Relaxed structures from a DFT study of interstitial C next to interstitial O in Si (Fd-3m)

They can include metastable forms, forms that only their symmetry keeps from distorting, and reference structures, such as a clean host or a free molecule. Many lattices were held, and may come from another functional. Learned potentials proposed many of the starting structures, and made any amorphous part.

A supercell with the defect (1 C, 1 O and 216 Si atoms), relaxed in r2SCAN:
218
Lattice="16.3327 0 0 0 0 16.3327 0 -16.3327 0" pbc="T T T"
Si 6.132 -15.65 0.683
Si 0.673 -15.645 0.67
Si 11.538 -15.642 0.671
Si 3.404 -12.923 0.683
Si 8.848 -12.927 0.691
Si 14.277 -12.91 0.673
Si 0.679 -10.211 0.683
Si 6.127 -10.207 0.691
Si 11.567 -10.208 0.68
Si 3.413 -7.517 0.67
Si 8.847 -7.487 0.68
Si 14.285 -7.5 0.677
Si 0.677 -4.785 0.659
Si 6.145 -4.777 0.673
Si 11.555 -4.77 0.677
Si 3.409 -2.049 0.67
Si 8.844 -2.044 0.683
Si 14.27 -2.045 0.659
Si 4.768 -14.287 2.034
Si 15.641 -14.274 2.016
Si 2.04 -11.565 2.04
Si 10.204 -8.851 2.041
Si 15.642 -8.867 2.036
Si 2.038 -6.169 1.995
Si 12.915 -6.14 2.027
Si 4.78 -3.413 2.016
Si 10.188 -3.413 2.037
Si 15.632 -3.423 1.998
Si 2.037 -0.684 2.012
Si 7.491 -0.682 2.039
Si 12.886 -0.684 1.996
Si 10.196 -14.291 2.058
Si 7.483 -11.572 2.05
Si 12.92 -11.566 2.051
Si 4.764 -8.859 2.058
Si 7.489 -6.135 2.05
Si 14.221 -15.629 3.315
Si 3.426 -4.834 3.314
Si 0.661 -2.061 3.336
Si 3.397 -15.657 3.369
Si 8.831 -15.653 3.418
Si 0.672 -12.92 3.385
Si 6.118 -12.936 3.412
Si 11.559 -12.927 3.414
Si 3.402 -10.223 3.418
Si 8.843 -10.211 3.407
Si 14.284 -10.214 3.414
Si 0.684 -7.519 3.375
Si 6.128 -7.496 3.414
Si 11.563 -7.492 3.405
Si 8.84 -4.77 3.415
Si 14.277 -4.778 3.373
Si 6.135 -2.05 3.385
Si 11.536 -2.038 3.376
Si 2.037 -3.498 4.606
Si 15.558 -0.685 4.606
Si 2.037 -14.29 4.716
Si 15.63 -6.174 4.708
Si 12.881 -3.425 4.708
Si 4.765 -0.685 4.715
Si 7.456 -14.306 4.784
Si 12.927 -14.29 4.762
Si 4.748 -11.598 4.784
Si 10.192 -11.574 4.775
Si 15.651 -11.576 4.77
Si 2.041 -8.853 4.767
Si 7.481 -8.862 4.775
Si 12.919 -8.851 4.771
Si 4.764 -6.127 4.762
Si 10.203 -6.135 4.771
Si 7.478 -3.404 4.77
Si 10.202 -0.681 4.767
Si 0.554 -15.645 5.928
Si 3.411 -2.169 5.926
Si 0.703 -4.839 6.011
Si 14.216 -2.019 6.012
Si 6.082 -15.673 6.144
Si 11.568 -15.651 6.125
Si 3.382 -12.973 6.144
Si 14.305 -12.952 6.138
Si 8.828 -12.94 6.134
Si 0.681 -10.215 6.129
Si 6.115 -10.227 6.134
Si 11.563 -10.215 6.13
Si 3.403 -7.487 6.125
Si 8.839 -7.491 6.131
Si 14.29 -7.489 6.124
Si 11.566 -4.765 6.124
Si 6.103 -4.75 6.138
Si 8.84 -2.041 6.129
Si 1.746 -0.977 6.997
Si 15.681 -3.374 7.217
Si 4.687 -14.367 7.541
Si 10.205 -14.291 7.488
Si 15.682 -14.33 7.483
Si 2.041 -11.578 7.49
Si 7.467 -11.588 7.505
Si 12.934 -11.576 7.484
Si 4.763 -8.85 7.488
Si 10.223 -8.832 7.49
Si 15.653 -8.848 7.485
Si 2.038 -6.12 7.479
Si 7.478 -6.12 7.484
Si 12.994 -6.061 7.484
Si 4.724 -3.372 7.483
Si 10.207 -3.401 7.485
Si 7.476 -0.681 7.49
Si 12.934 -0.684 7.48
O 0.532 -2.192 7.716
C 2.2 -0.526 8.634
Si 8.841 -15.651 8.848
Si 14.312 -15.672 8.849
Si 11.571 -12.933 8.848
Si 3.404 -10.214 8.848
Si 8.848 -10.206 8.846
Si 14.293 -10.211 8.846
Si 0.683 -7.483 8.843
Si 6.122 -7.483 8.849
Si 11.605 -7.449 8.836
Si 8.843 -4.761 8.846
Si 3.382 -4.742 8.849
Si 14.408 -4.647 8.824
Si 11.572 -2.039 8.843
Si 0.704 -12.955 8.855
Si 6.088 -12.967 8.857
Si 6.099 -2.017 8.855
Si 3.411 -15.644 9.105
Si 1.045 -1.678 9.339
Si 7.491 -14.287 10.22
Si 12.94 -14.299 10.2
Si 4.768 -11.564 10.219
Si 10.215 -11.562 10.207
Si 15.658 -11.583 10.196
Si 2.044 -8.847 10.204
Si 7.493 -8.84 10.207
Si 12.94 -8.834 10.199
Si 4.755 -6.114 10.2
Si 10.22 -6.114 10.199
Si 15.682 -6.093 10.2
Si 7.471 -3.396 10.196
Si 12.961 -3.373 10.2
Si 10.208 -0.678 10.204
Si 2.064 -14.2 10.323
Si 4.855 -0.657 10.324
Si 2.1 -3.459 10.356
Si 15.595 -0.622 10.355
Si 14.3 -7.463 11.548
Si 11.592 -4.755 11.548
Si 11.57 -15.652 11.567
Si 0.684 -15.589 11.648
Si 3.421 -12.861 11.65
Si 8.852 -12.919 11.568
Si 14.294 -12.931 11.569
Si 0.681 -10.211 11.562
Si 6.135 -10.202 11.568
Si 11.575 -10.195 11.561
Si 3.403 -7.485 11.567
Si 8.86 -7.48 11.561
Si 0.684 -4.794 11.64
Si 6.123 -4.761 11.568
Si 3.466 -2.037 11.649
Si 8.844 -2.041 11.562
Si 14.261 -2.038 11.639
Si 6.194 -15.634 11.651
Si 10.212 -14.285 12.926
Si 7.49 -11.564 12.932
Si 12.93 -11.563 12.919
Si 4.77 -8.843 12.926
Si 10.21 -8.844 12.927
Si 15.654 -8.838 12.908
Si 7.492 -6.124 12.919
Si 12.933 -6.122 12.92
Si 10.217 -3.401 12.908
Si 4.782 -14.273 12.96
Si 15.641 -14.256 12.981
Si 2.041 -11.525 12.971
Si 2.052 -6.154 12.966
Si 4.799 -3.413 12.981
Si 15.649 -3.406 12.962
Si 2.053 -0.669 12.959
Si 7.531 -0.681 12.972
Si 12.901 -0.67 12.966
Si 3.414 -15.64 14.308
Si 8.87 -15.644 14.31
Si 14.275 -15.64 14.311
Si 0.681 -12.901 14.318
Si 6.137 -12.917 14.312
Si 11.568 -12.921 14.285
Si 3.411 -10.185 14.309
Si 8.85 -10.205 14.293
Si 14.291 -10.197 14.274
Si 0.681 -7.511 14.301
Si 6.134 -7.487 14.285
Si 11.571 -7.484 14.285
Si 3.415 -4.779 14.311
Si 8.858 -4.764 14.274
Si 14.281 -4.773 14.299
Si 0.684 -2.038 14.303
Si 6.154 -2.041 14.318
Si 11.544 -2.041 14.301
Si 12.927 -8.85 15.644
Si 10.205 -6.128 15.644
Si 15.645 -6.144 15.644
Si 12.91 -3.41 15.644
Si 2.044 -14.28 15.657
Si 7.497 -14.286 15.661
Si 12.913 -14.278 15.659
Si 4.769 -11.558 15.661
Si 10.207 -11.568 15.654
Si 15.642 -11.547 15.654
Si 2.042 -8.856 15.661
Si 7.486 -8.848 15.654
Si 4.777 -6.142 15.659
Si 2.044 -3.41 15.651
Si 7.508 -3.413 15.654
Si 4.775 -0.678 15.657
Si 10.199 -0.68 15.662
Si 15.644 -0.678 15.651
